Relaxed structures: P-3m1 BaMg2Sb2(0001) on R-3c Ga2O3(0001)

1 cell of BaMg2Sb2(0001) on 1 of Ga2O3(0001), with [1-210] along [1-210]; the film is strained by +4.4% and +4.4% in the plane and −2.8% along its normal. The learned potential PET-MAD placed the film on the substrate, for up to three pairs of terminations. DFT then relaxed up to 6 Å on each side of the interface, with the rest of the substrate held and the rest of the film rigid, and the same atoms of each slab alone.

The interface (3 Ba, 16 Ga, 6 Mg, 24 O and 6 Sb atoms), relaxed in r2SCAN+rVV10:
55
Lattice="4.9855 0 0 -2.4927 4.3175 0 0 0 53.76" pbc="T T F"
Ga 0 2.878 7.216
O 1.554 0.06 7.351
O 4.155 1.317 7.352
O 1.766 2.94 7.35
Ga 2.492 1.438 8.24
Ga 4.985 0 8.593
O 3.268 0.106 9.59
O 0.952 1.434 9.591
O 3.258 2.776 9.59
Ga -0.001 2.879 10.447
Ga 2.493 1.44 11.009
O -0.756 1.568 11.841
O 1.513 2.878 11.841
O -0.756 4.188 11.841
Ga 0 0 12.665
Ga 0 2.878 13.253
O 3.473 0 14.078
O 0.756 1.31 14.078
O -1.736 3.008 14.078
Ga 2.493 1.439 14.902
Ga 0 0 15.49
O 1.736 0.129 16.314
O 4.005 1.439 16.314
O 1.736 2.749 16.314
Ga 0 2.878 17.139
Ga 2.493 1.439 17.727
O 0.756 1.567 18.546
O -1.514 2.879 18.546
O 0.759 4.189 18.546
Ga 0.001 0 19.364
Ga 0.001 2.879 19.954
O 1.524 0 20.783
O -0.761 1.319 20.782
O 1.731 3 20.784
Ga 2.493 1.44 21.65
Ga 0.001 0.001 22.166
O 3.29 0.155 23.03
O 0.983 1.394 23.028
O 3.208 2.773 23.03
Ga 0.001 2.88 23.625
Mg 2.493 1.441 24.562
Sb 0.008 2.873 26.133
Ba -2.485 4.314 28.082
Sb 2.501 1.435 30.198
Mg 0.009 2.876 31.03
Mg 2.502 1.436 33.068
Sb 0.009 2.874 33.9
Ba -2.483 4.314 36.011
Sb 2.501 1.435 38.121
Mg 0.009 2.876 38.953
Mg 2.502 1.436 40.991
Sb 0.009 2.874 41.823
Ba 0.007 0 43.917
Sb 2.499 1.435 46.145
Mg 0.004 2.873 46.582

The strained slab of P-3m1 BaMg2Sb2(0001) alone (3 Ba, 6 Mg and 6 Sb atoms), relaxed in r2SCAN+rVV10:
15
Lattice="4.9855 0 0 -2.4927 4.3175 0 0 0 34.56" pbc="T T F"
Mg 2.506 1.445 6.708
Sb 0.016 2.883 7.145
Ba 0.016 0.002 9.374
Sb 2.509 1.44 11.468
Mg 0.017 2.88 12.3
Mg 2.51 1.44 14.338
Sb 0.016 2.879 15.17
Ba 0.017 0.001 17.281
Sb 2.509 1.44 19.391
Mg 0.017 2.88 20.223
Mg 2.51 1.44 22.261
Sb 0.016 2.879 23.093
Ba 0.015 0.004 25.187
Sb 2.507 1.439 27.415
Mg 0.012 2.877 27.852
